Relaxed structures: amorphous SiO2/HfO2 with an oxide layer of 75% Ac and 25% Ti

Each slab has the added oxide between SiO2 below and HfO2 above. Learned potentials melted, quenched and relaxed it. DFT then relaxed only its middle, for up to 12 steps.

A slab (Ac6Hf24O109Si24Ti2), relaxed in r2SCAN:
165
Lattice="10.5 0 0 0 10.5 0 0 0 29" pbc="T T F"
O 7.487 4.775 5.099
O 4.785 4.361 5.208
O 6.222 2.207 5.371
O 9.976 4.324 5.532
O 2.153 3.563 5.568
O 9.567 6.902 5.564
Si 6.265 3.812 5.657
O 1.538 8.068 5.784
O 0.274 1.742 5.858
Si 8.825 5.439 5.862
O 6.051 10.086 5.931
O 8.296 1.01 6.025
O 9.984 9.557 5.953
Si 0.625 3.317 6.102
Si 3.409 4.463 6.091
O 2.889 5.972 6.113
O 4.306 8.141 6.188
Si 10.488 8.053 6.302
Si 9.77 0.587 6.445
Si 6.728 1.001 6.355
Si 2.859 7.511 6.553
Si 5.507 8.925 6.934
O 6.395 3.799 7.278
O 8.242 5.737 7.348
O 6.797 7.999 7.372
O 3.838 4.085 7.625
O 0.604 3.731 7.657
O 6.477 1.127 7.983
O 0.049 7.833 7.954
O 9.853 0.628 8.052
O 2.609 7.785 8.136
Si 7.15 6.618 8.165
Si 5.287 4.387 8.287
O 4.895 9.647 8.253
O 5.663 5.964 8.353
O 2.047 10.195 8.381
Si 3.291 9.192 8.777
Si 0.762 0.531 8.962
O 1.522 1.936 9.213
Si 0.867 3.409 9.232
Si 9.876 7.233 9.303
Si 6.363 1.908 9.434
O 8.192 7.055 9.37
O 5.397 3.352 9.526
O 0.202 5.906 9.648
O 7.846 2.46 9.706
O 2.018 4.29 10.024
O 10.081 3.385 10.184
O 0.225 0.086 10.394
O 3.39 9.08 10.37
O 5.713 1.089 10.62
O 10.16 8.093 10.623
Si 1.362 5.607 10.776
Si 8.621 3.259 10.892
O 2.445 6.753 11.027
O 7.867 4.649 11.302
Si 9.861 9.559 11.276
O 8.282 9.651 11.365
Si 3.491 7.931 11.537
O 4.952 7.305 11.725
Ac 3.907 2.449 11.882
Ac 7.403 7.11 11.994
O 0.626 5.149 12.142
O 8.54 2.474 12.306
O 0.077 9.587 12.717
O 4.537 0.27 12.939
Ac 7.016 0.529 12.965
O 3.016 8.538 12.968
O 5.921 2.787 13.053
Ti 7.328 3.998 13.239
O 2.941 4.435 13.162
O 6.309 5.47 13.343
Si 1.441 4.924 13.544
O 2.276 1.348 13.596
Ti 3.109 10.292 13.841
O 7.091 8.475 13.877
O 8.85 4.883 13.952
O 1.637 6.414 14.178
Si 10.295 9.649 14.302
Ac 4.319 6.267 14.36
O 9.081 0.097 14.722
O 0.782 3.954 14.673
O 9.73 8.212 14.913
O 1.286 9.557 14.994
O 7.291 3.456 15.332
O 4.54 4.109 15.513
O 3.745 0.195 15.61
Hf 7.855 8.841 15.644
O 6.421 10.327 15.57
Hf 9.419 4.24 15.671
Hf 1.121 7.551 15.713
Ac 2.201 2.295 16.044
Si 5.874 3.489 16.166
O 10.309 6.052 16.218
O 2.969 7.144 16.32
Si 5.17 0.361 16.378
O 10.124 2.428 16.508
O 7.299 7.19 16.549
O 5.356 1.968 16.657
O 6.174 4.142 17.613
O 8.595 9.879 17.611
O 8.756 4.788 17.749
O 1.173 0.335 17.794
O 5.017 10.233 17.844
O 1.541 4.977 17.898
O 4.938 6.378 17.93
Hf 9.751 1.117 17.965
O 0.993 7.824 17.992
Hf 6.861 6.14 18.214
Hf 10.269 6.179 18.23
Hf 3.083 6.43 18.256
O 3.008 2.644 18.516
O 7.991 2.038 18.752
O 8.812 7.259 18.965
Hf 1.588 9.553 19.242
Ac 5.322 2.427 19.283
O 10.481 2.538 19.309
O 6.496 7.904 19.346
O 3.186 8.112 19.306
Hf 8.234 9.099 19.445
Hf 1.69 3.724 19.475
Hf 8.694 3.693 19.509
Hf 4.941 9.142 19.496
O 7.016 4.884 19.931
O 10.156 10.11 19.86
O 3.274 0.005 19.985
O 10.338 5.054 19.954
O 3.122 5.152 19.953
O 6.644 10.389 20.003
O 1.516 3.83 21.6
O 5.018 3.827 21.598
O 8.513 3.829 21.597
O 1.52 9.08 21.604
O 5.014 9.079 21.598
O 8.515 9.078 21.601
O 1.516 1.108 21.796
O 5.014 1.107 21.797
O 8.515 1.105 21.794
O 1.516 6.358 21.795
O 5.016 6.356 21.792
O 8.516 6.357 21.795
Hf 3.266 5.244 22.081
Hf 6.765 5.244 22.081
Hf 10.265 5.245 22.082
Hf 3.264 10.493 22.086
Hf 6.763 10.494 22.083
Hf 10.265 10.495 22.085
Hf 1.515 2.581 23.185
Hf 5.015 2.581 23.185
Hf 8.514 2.582 23.182
Hf 1.517 7.829 23.187
Hf 5.016 7.83 23.183
Hf 8.516 7.83 23.186
O 3.263 1.434 23.611
O 6.765 1.435 23.607
O 10.265 1.436 23.609
O 3.266 3.876 23.556
O 6.765 3.878 23.559
O 10.262 3.877 23.556
O 3.267 6.683 23.607
O 6.766 6.685 23.607
O 10.267 6.684 23.609
O 3.269 9.125 23.562
O 6.763 9.127 23.557
O 10.264 9.126 23.56

A slab (Ac6Hf24O109Si24Ti2), relaxed in r2SCAN:
165
Lattice="10.5 0 0 0 10.5 0 0 0 30" pbc="T T F"
O 8.751 1.072 5.42
O 0.899 1.515 5.537
O 9.747 3.645 5.628
O 7.981 8.925 5.698
O 6.188 0.344 5.898
O 9.071 6.394 5.904
O 3.649 1.097 5.952
Si 9.928 2.061 6.008
Si 7.746 10.481 6.138
O 7.373 4.471 6.277
Si 8.949 4.845 6.41
Si 2.13 1.106 6.536
Si 8.864 7.868 6.579
O 10.311 8.581 6.658
Si 5.07 1.144 6.75
O 5.533 2.681 6.917
O 1.906 10.106 7.112
Si 6.373 3.944 7.427
O 9.815 1.931 7.637
O 8.029 0.079 7.743
O 2.064 2.247 7.669
O 5.334 5.141 7.768
Si 0.784 9.171 7.795
O 9.45 4.824 7.966
O 8.181 7.773 8.064
O 4.922 0.519 8.251
O 1.421 7.861 8.481
Si 9.256 0.728 8.576
O 7.304 3.575 8.721
O 10.433 10.126 8.808
O 3.167 4.187 8.917
Si 4.35 5.271 9.037
Si 2.384 2.801 9.132
O 3.718 6.763 9.116
Si 8.462 4.573 9.262
Si 4.859 1.084 9.74
Si 2.365 7.444 9.713
Si 8.143 7.477 9.667
O 7.725 5.919 9.776
O 3.487 1.91 9.937
O 9.128 1.409 10.021
O 1.024 2.834 9.953
O 6.259 1.68 10.31
O 9.596 7.569 10.381
O 9.272 3.956 10.503
O 4.995 4.76 10.464
O 7.143 8.472 10.473
O 2.746 8.755 10.541
O 4.747 10.233 10.541
Si 10.106 2.568 10.653
O 1.494 6.676 10.874
Si 3.869 9.355 11.49
Si 0.083 7.209 11.61
Si 6.511 1.575 11.939
Si 6.593 8.838 11.978
Si 5.054 4.268 12.061
O 4.988 8.355 12.126
O 10.435 2.134 12.157
O 6.526 10.469 12.34
O 5.317 2.598 12.427
O 7.895 2.136 12.55
O 0.23 8.572 12.537
O 3.11 10.227 12.615
O 6.267 5.067 12.683
O 10.317 6.055 12.669
O 3.62 4.474 12.812
O 7.348 8.12 13.183
Si 9.312 1.782 13.291
O 9.401 0.191 13.624
Ac 8.161 5.614 13.881
Ac 2.235 6.066 13.855
Si 10.241 9.33 13.926
Si 2.818 9.775 14.133
O 9.575 2.803 14.487
O 3.295 8.281 14.474
O 1.215 9.948 14.455
Ac 3.509 2.976 15.113
O 1.432 4.343 15.12
O 9.671 8.442 15.124
O 3.536 0.278 15.16
Ac 5.859 8.941 15.18
O 6.76 0.708 15.345
O 6.896 3.779 15.397
O 6.851 6.664 15.741
O 4.264 5.195 15.775
Hf 10.343 3.641 16.204
O 9.386 5.348 16.171
Ti 6.958 2.143 16.303
Hf 5.99 5.104 16.629
O 1.482 2.315 16.815
O 8.754 2.29 16.893
O 5.15 2.533 16.853
Ac 1.667 10.44 16.93
Ac 8.821 7.459 17.453
O 5.913 8.647 17.611
O 0.282 8.949 18.261
O 6.862 3.728 18.382
O 6.336 6.25 18.41
O 10.364 3.661 18.456
O 0.195 6.327 18.549
O 3.223 8.952 18.477
O 3.283 1.118 18.59
O 6.867 1.163 18.563
O 3.372 3.663 18.631
O 10.438 1.082 18.741
O 3.419 6.491 18.652
Hf 8.653 2.408 18.924
Hf 5.062 2.47 18.906
Ti 4.975 7.743 18.858
Hf 1.639 2.544 18.978
Hf 1.687 7.631 19.077
O 8.448 9.197 19.67
Hf 3.426 5.068 20.139
Hf 6.876 5.141 20.089
Hf 10.3 5.096 20.097
Hf 10.238 10.126 20.084
Hf 3.342 10.296 20.134
Hf 6.875 10.322 20.105
O 5.193 9.115 20.153
O 5.181 3.921 20.347
O 8.597 3.869 20.294
O 1.573 3.989 20.368
O 1.566 9.154 20.448
O 5.073 1.142 20.54
O 8.586 6.362 20.484
O 8.595 1.095 20.583
O 1.715 1.213 20.591
O 5.124 6.476 20.582
O 1.66 6.436 20.659
O 3.363 0.01 22.231
O 6.867 0.009 22.232
O 10.362 0.015 22.233
O 3.361 5.258 22.236
O 6.863 5.26 22.234
O 10.369 5.266 22.239
O 3.364 2.536 22.428
O 6.866 2.536 22.427
O 10.365 2.543 22.425
O 3.364 7.785 22.43
O 6.866 7.786 22.428
O 10.366 7.792 22.427
Hf 1.612 1.425 22.714
Hf 5.114 1.423 22.715
Hf 8.616 1.424 22.717
Hf 1.614 6.673 22.722
Hf 5.114 6.672 22.719
Hf 8.617 6.675 22.718
Hf 3.364 4.008 23.819
Hf 6.865 4.007 23.817
Hf 10.365 4.009 23.82
Hf 3.365 9.259 23.816
Hf 6.867 9.259 23.817
Hf 10.366 9.261 23.818
O 1.613 0.054 24.186
O 5.114 0.051 24.188
O 8.613 0.052 24.192
O 1.613 2.859 24.243
O 5.115 2.859 24.242
O 8.617 2.86 24.245
O 1.615 5.302 24.198
O 5.113 5.301 24.192
O 8.612 5.301 24.189
O 1.615 8.113 24.246
O 5.115 8.111 24.242
O 8.616 8.11 24.245

A slab (Ac6Hf24O109Si24Ti2), relaxed in r2SCAN:
165
Lattice="10.5 0 0 0 10.5 0 0 0 30" pbc="T T F"
O 8.5 3.417 5.027
O 6.526 1.433 5.545
Si 7.221 2.867 5.946
O 3.839 0.305 6.115
O 5.876 3.805 6.159
Si 9.366 3.855 6.416
Si 5.399 0.698 6.511
O 0.466 3.497 6.636
O 9.153 5.465 6.569
O 6.089 9.77 6.779
O 1.533 9.385 6.966
Si 2.679 0.043 7.263
O 8.234 2.994 7.298
O 3.312 3.668 7.259
O 7.688 7.738 7.357
O 1.906 1.447 7.494
Si 4.943 3.433 7.47
Si 1.785 3.06 7.561
O 5.182 1.82 7.702
Si 8.811 6.591 7.689
O 10.291 7.312 7.882
Si 6.584 8.789 7.946
Si 1.046 8.331 8.145
O 5.672 4.279 8.65
O 2.461 7.602 8.588
O 5.242 8.067 8.569
O 3.459 9.999 8.608
O 8.081 5.749 8.887
O 7.314 9.8 8.995
O 1.367 3.552 9.058
Si 3.756 8.474 9.14
O 0.505 9.265 9.359
Si 6.949 4.768 9.525
O 7.646 3.482 10.223
O 0.623 5.645 10.386
Si 0.951 4.11 10.497
Si 7.448 9.399 10.616
O 6.324 5.68 10.712
O 3.705 8.499 10.724
O 10.204 3.118 10.792
O 8.908 8.672 10.828
Si 10.403 9.489 10.856
O 6.276 8.441 11.232
O 9.938 0.451 11.447
Si 8.781 3.509 11.376
O 7.389 0.204 11.575
Si 4.794 8.173 11.841
O 1.904 3.944 11.881
O 0.833 8.841 11.945
O 5.098 3.819 12.089
Si 5.637 5.376 12.116
O 8.823 4.887 12.184
O 4.517 6.608 12.267
Si 8.664 0.765 12.419
Ac 0.11 6.691 12.379
O 8.46 2.376 12.547
O 4.431 1.262 13.058
O 4.443 9.067 13.133
Si 4.834 2.817 13.365
Si 2.067 4.104 13.49
O 6.365 5.624 13.521
O 8.69 0.168 13.948
O 3.506 3.531 14.037
O 2.056 5.633 14.032
Si 4.197 10.433 13.978
O 0.883 3.262 14.249
O 6.046 2.871 14.407
Ac 8.298 4.433 14.522
O 9.776 6.223 14.58
O 2.67 10.455 14.604
Ac 4.522 6.086 15.133
O 5.16 10.327 15.26
O 0.455 1.021 15.6
O 0.442 9.148 15.579
Ti 9.171 9.943 15.608
Si 0.545 2.644 15.736
Si 1.563 10.327 15.771
O 8.347 8.395 15.927
O 3.09 7.897 15.996
O 9.661 3.225 16.216
Ac 0.686 6.802 16.25
O 6.805 5.569 16.293
Ac 6.52 1.883 16.556
O 1.914 2.797 16.653
O 4.504 3.834 16.831
O 5.676 7.77 16.861
Hf 4.304 9.197 16.903
Ti 7.518 7.05 16.997
O 8.585 0.353 17.07
O 2.213 10.286 17.273
Si 3.006 3.722 17.368
O 2.361 5.241 17.461
O 9.148 6.179 17.514
O 5.072 0.496 17.626
O 7.237 6.881 18.923
O 3.123 3.52 19.018
Ac 5.237 5.476 18.97
O 4.127 8.935 18.969
O 0.078 1.416 19.053
O 7.033 1.565 19.056
O 10.414 9.39 19.109
O 10.463 4.112 19.224
O 7.306 4.205 19.163
Hf 8.775 0.297 19.254
O 7.134 9.501 19.252
Hf 1.627 0.195 19.358
Hf 8.883 5.504 19.43
Hf 1.694 5.179 19.499
Hf 5.446 0.233 19.559
O 3.491 0.917 19.616
O 0.384 6.659 19.566
O 3.094 6.465 19.986
Hf 10.469 2.738 20.733
Hf 7.066 2.911 20.713
Hf 7.107 8.094 20.703
Hf 10.414 8.221 20.74
O 8.765 1.639 20.846
Hf 3.536 2.549 20.846
Hf 3.79 8.125 20.761
O 8.785 6.934 20.926
O 5.459 6.979 20.876
O 1.648 1.568 21.015
O 5.401 1.658 21.022
O 1.84 9.199 20.974
O 5.225 4.106 21.074
O 1.822 4.152 21.22
O 8.829 4.187 21.239
O 5.363 9.471 21.249
O 8.839 9.5 21.169
O 0.072 3.04 22.864
O 3.57 3.032 22.866
O 7.066 3.036 22.869
O 0.071 8.289 22.865
O 3.571 8.284 22.857
O 7.071 8.288 22.861
O 0.072 0.316 23.052
O 3.572 0.311 23.06
O 7.073 0.315 23.054
O 0.07 5.567 23.063
O 3.571 5.558 23.053
O 7.072 5.562 23.056
Hf 1.818 4.447 23.348
Hf 5.321 4.443 23.347
Hf 8.822 4.45 23.35
Hf 1.821 9.698 23.343
Hf 5.323 9.697 23.344
Hf 8.822 9.699 23.344
Hf 0.073 1.783 24.446
Hf 7.072 1.781 24.45
Hf 3.572 7.031 24.441
Hf 7.072 7.034 24.445
Hf 3.572 1.781 24.45
Hf 0.072 7.037 24.45
O 1.817 3.075 24.822
O 5.317 3.076 24.826
O 8.823 3.075 24.82
O 1.823 8.327 24.816
O 5.32 8.326 24.815
O 8.821 8.328 24.818
O 1.82 0.633 24.872
O 5.324 0.634 24.871
O 8.822 0.633 24.872
O 1.823 5.886 24.874
O 5.321 5.885 24.867
O 8.819 5.886 24.878

A slab (Ac6Hf24O109Si24Ti2), relaxed in r2SCAN:
165
Lattice="10.5 0 0 0 10.5 0 0 0 30" pbc="T T F"
O 1.021 2.878 5.489
O 8.848 3.365 5.469
O 9.662 0.844 5.62
O 8.934 8.699 5.617
O 3.728 3.622 5.655
O 1.872 5.429 5.676
O 8.555 5.945 5.699
O 5.6 1.878 5.957
Si 10.038 2.383 6.009
O 6.349 4.383 5.951
Si 2.183 3.877 6.084
Si 7.954 4.515 6.215
O 3.03 7.819 6.303
Si 5.149 3.364 6.403
Si 9.135 7.288 6.418
Si 8.817 10.15 6.351
O 4.617 9.996 6.472
O 7.244 10.468 6.468
Si 1.817 6.752 6.631
O 0.26 7.228 6.596
Si 5.798 0.552 6.848
Si 4.233 8.568 7.138
O 5.679 7.827 7.333
O 10.024 2.492 7.637
O 2.139 3.711 7.705
O 8.171 4.303 7.831
O 8.223 7.359 7.777
O 9.385 9.998 7.852
O 4.959 3.397 8.03
O 2.187 6.271 8.142
O 5.723 0.973 8.43
Si 6.803 7.678 8.502
Si 9.48 3.697 8.579
O 1.15 9.013 8.65
O 0.044 4.913 8.681
Si 1.66 4.864 8.738
O 3.749 8.803 8.652
Si 10.202 9.527 9.134
Si 5.254 2.351 9.192
O 6.715 6.087 9.322
Si 2.497 8.886 9.636
O 6.812 8.867 9.569
O 3.91 2.005 9.99
O 8.727 3.761 10.049
O 9.302 8.467 10.014
O 6.306 3.232 10.059
Si 7.187 4.678 10.105
O 10.445 0.252 10.191
O 2.159 4.927 10.279
O 2.531 7.591 10.572
O 2.724 10.188 10.566
Si 7.878 8.788 10.844
Si 3.282 1.083 11.156
Si 2.359 6.177 11.36
O 8.269 10.263 11.517
O 7.159 4.967 11.681
Si 9.891 10.402 11.687
O 2.042 1.874 11.831
O 7.304 7.85 11.953
O 0.938 6.418 12.171
O 4.417 0.906 12.28
O 0.099 9.094 12.29
O 3.499 5.867 12.432
O 10.147 1.202 12.638
Ac 8.053 2.966 12.807
Si 0.505 7.731 13.093
Si 1.168 1.72 13.18
Ac 5.94 6.398 13.29
O 5.827 3.225 13.748
O 6.817 0.814 13.896
O 0.859 3.102 13.91
O 1.859 8.097 13.917
Ti 5.007 1.221 13.985
O 9.898 7.176 14.071
O 1.676 0.59 14.228
O 7.771 5.132 14.518
Ac 2.013 5.188 14.773
O 4.463 10.201 14.791
O 4.403 5.006 15.117
O 6.701 8.282 15.065
Ti 7.289 10.002 15.13
O 8.636 2.769 15.198
Si 5.191 3.623 15.216
Hf 2.686 9.378 15.192
O 4.275 2.298 15.397
O 9.004 9.914 15.481
Si 7.958 4.121 15.763
O 3.798 7.866 15.928
Ac 0.018 1.486 16.16
Ac 9.068 7.304 16.228
O 6.423 3.737 16.347
O 1.114 6.74 16.512
O 1.406 3.516 16.762
O 6.524 10.205 16.819
Hf 5.469 8.314 16.94
O 1.797 10.008 16.867
O 8.756 4.809 16.994
O 6.548 6.761 17.2
Hf 2.05 6.845 18.179
O 8.707 1.409 18.368
O 3.236 5.084 18.416
O 3.556 8.374 18.45
O 8.81 8.841 18.406
O 0.792 1.459 18.481
O 3.248 1.647 18.638
Hf 1.926 3.306 18.596
Ac 7.019 4.992 18.732
Hf 7.411 10.389 18.693
Hf 2.009 10.294 18.896
O 0.779 5.488 19.014
O 6.014 8.86 18.951
O 0.999 8.322 19.093
O 5.401 3.603 19.748
O 6.125 0.903 19.768
Hf 9.831 1.553 20.02
O 5.557 6.488 20.081
Hf 9.782 8.659 20.098
Hf 4.511 1.796 20.174
O 0.557 3.199 20.197
Hf 4.096 5.109 20.24
Hf 4.573 8.328 20.178
O 0.515 10.387 20.338
Hf 10.004 4.902 20.364
O 8.537 3.51 20.506
O 8.935 6.725 20.498
O 3.423 10.245 20.531
O 8.481 10.3 20.607
O 3.07 3.374 20.721
O 3.061 6.869 20.683
O 4.404 1.59 22.32
O 9.652 1.587 22.3
O 4.402 5.088 22.319
O 9.652 5.082 22.304
O 4.405 8.584 22.318
O 9.652 8.587 22.302
O 1.876 1.586 22.507
O 7.123 1.583 22.503
O 1.878 5.082 22.509
O 7.123 5.084 22.497
O 1.879 8.587 22.509
O 7.124 8.583 22.494
Hf 2.994 3.334 22.805
Hf 8.241 3.334 22.782
Hf 2.995 6.835 22.802
Hf 8.243 6.833 22.782
Hf 2.993 10.336 22.801
Hf 8.241 10.333 22.781
Hf 0.4 1.583 23.89
Hf 5.659 1.582 23.901
Hf 0.404 5.081 23.892
Hf 5.66 5.083 23.898
Hf 0.404 8.584 23.889
Hf 5.661 8.581 23.897
O 1.551 3.331 24.326
O 4.365 3.338 24.278
O 6.808 3.334 24.315
O 9.609 3.333 24.257
O 1.55 6.834 24.319
O 4.364 6.835 24.278
O 6.808 6.833 24.313
O 9.611 6.834 24.256
O 1.549 10.334 24.322
O 4.364 10.336 24.273
O 6.807 10.328 24.315
O 9.608 10.339 24.255

A slab (Ac6Hf24O109Si24Ti2), relaxed in r2SCAN:
165
Lattice="10.5 0 0 0 10.5 0 0 0 30" pbc="T T F"
O 0.058 4.29 5.379
O 0.013 8.662 5.371
O 8.322 10.027 5.449
O 9.067 2.102 5.487
O 1.52 6.485 5.621
O 8.272 7.332 5.644
O 2.605 4.09 5.744
O 2.578 8.879 5.71
O 6.614 1.457 5.768
O 8.034 4.657 5.841
Si 9.26 3.594 6.048
Si 9.034 8.709 6.02
Si 8.101 0.973 6.123
Si 1.323 4.971 6.118
Si 1.286 8.006 6.099
O 4.821 10.1 6.134
O 4.25 2.17 6.228
O 4.728 7.453 6.265
Si 5.319 1.043 6.624
O 4.949 4.838 6.566
Si 8.076 6.075 6.648
Si 3.943 8.838 6.561
Si 3.852 3.66 6.656
Si 5.199 6.271 7.271
O 6.773 6.34 7.532
O 9.126 8.83 7.645
O 8.233 0.871 7.746
O 9.481 3.463 7.665
O 1.112 4.947 7.746
O 9.29 6.03 7.729
O 1.049 8.034 7.712
O 3.565 8.89 8.14
O 5.707 0.946 8.214
O 3.523 3.583 8.216
Si 10.117 4.784 8.369
Si 10.39 8.672 8.647
O 4.507 6.543 8.718
Si 7.152 0.854 8.965
O 1.491 1.993 8.993
O 0.349 10.09 9.255
Si 3.853 7.872 9.444
Si 2.778 2.935 9.475
O 7.258 2.235 9.864
O 9.866 4.627 9.945
O 10.205 7.62 9.863
Si 0.795 0.934 10.014
O 7.165 10.092 9.974
O 2.376 7.7 10.132
O 3.796 2.015 10.343
O 2.253 4.137 10.429
O 9.976 1.697 10.555
O 4.879 7.978 10.658
Si 0.984 7.481 10.893
O 1.766 0.742 11.286
Ti 9.923 3.338 11.264
Si 6.975 2.655 11.419
Ac 6.742 6.609 11.398
Si 3.354 1.062 11.603
O 0.972 6.082 11.646
Si 7.198 10.145 11.608
O 5.984 3.849 11.742
O 4.143 10.232 11.803
Si 1.878 4.748 11.901
O 8.826 10.02 11.94
O 0.684 8.643 11.988
O 6.777 1.162 12.139
O 8.377 3.17 12.173
O 0.736 3.675 12.452
O 6.551 9.011 12.49
Si 9.676 8.791 12.619
O 8.92 7.364 12.672
O 3.058 5.12 12.855
O 3.569 1.963 12.979
O 5.592 6.466 13.275
Ac 4.175 8.481 13.377
Ac 4.879 4.266 14.081
O 9.901 9.292 14.136
O 2.429 0.054 14.427
Ac 8.248 0.934 14.444
Si 3.457 1.301 14.504
O 4.874 0.642 15.001
Ac 9.653 6.809 15.14
O 7.097 2.831 15.299
O 10.368 1.195 15.396
O 3.095 2.585 15.396
O 1.169 5.496 15.437
O 1.822 8.027 15.382
Hf 0.858 9.927 15.572
O 6.708 5.312 15.693
O 9.213 4.432 15.841
O 5.192 8.545 15.768
O 4.129 6.08 15.946
Si 7.675 4.054 16.15
Ti 2.382 6.49 16.306
Ac 0.941 3.178 16.445
O 7.4 10.273 16.356
Hf 5.913 6.924 16.654
O 9.887 8.858 16.651
Hf 5.437 10.311 16.8
O 7.967 7.103 17.06
O 1.598 0.024 17.351
O 2.227 4.974 17.71
O 5.677 1.551 17.84
O 7.642 3.891 17.818
Hf 8.439 9.336 17.884
O 2.106 7.444 18.05
O 6.32 8.939 18.204
O 5.964 6.006 18.489
O 4.015 9.84 18.615
O 8.594 0.923 18.656
O 0.375 2.763 18.815
Hf 8.09 5.776 18.782
Hf 2.076 9.388 18.817
Hf 6.872 2.178 19.12
O 10.084 6.181 19.075
O 10.243 9.5 19.217
Hf 1.548 5.868 19.256
O 8.114 7.8 19.571
Hf 10.355 1.224 19.752
Hf 5.383 9.275 20.024
Hf 4.892 5.433 20.073
O 5.716 3.61 20.153
O 1.722 0.253 20.299
O 4.575 7.467 20.341
O 6.59 0.545 20.373
O 2.973 4.886 20.444
Hf 9.873 7.936 20.429
O 7.97 4.705 20.467
O 1.488 7.657 20.477
O 9.106 1.662 21.368
O 1.103 2.27 21.633
O 4.124 9.953 21.608
O 0.843 5.479 21.765
O 9.092 6.554 21.82
O 5.675 5.768 21.937
O 9.264 9.385 21.876
O 6.579 9.142 22.018
Hf 2.468 0.592 22.218
Hf 2.183 3.937 22.182
Hf 7.167 4.25 22.203
Hf 7.609 0.488 22.285
O 6.472 2.328 22.358
Hf 2.075 7.199 22.44
O 1.617 9.168 22.554
O 3.495 2.488 22.709
Hf 7.746 7.671 22.965
Hf 10.166 2.173 23.128
O 8.8 3.668 23.25
O 3.111 5.394 23.189
Hf 9.955 5.481 23.345
Hf 4.954 9.308 23.421
O 3.658 7.721 23.647
Hf 10.339 9.452 23.587
O 0.987 0.723 23.738
O 7.677 5.744 23.652
O 8.989 0.629 23.794
Hf 5.081 2.078 23.791
O 0.762 3.861 23.771
Hf 4.965 5.981 23.752
O 0.538 7.141 23.831
O 6.273 0.389 23.911
O 3.76 0.37 23.951
O 6.043 7.694 24.184
O 5.412 4.029 24.266
O 8.805 8.43 24.358
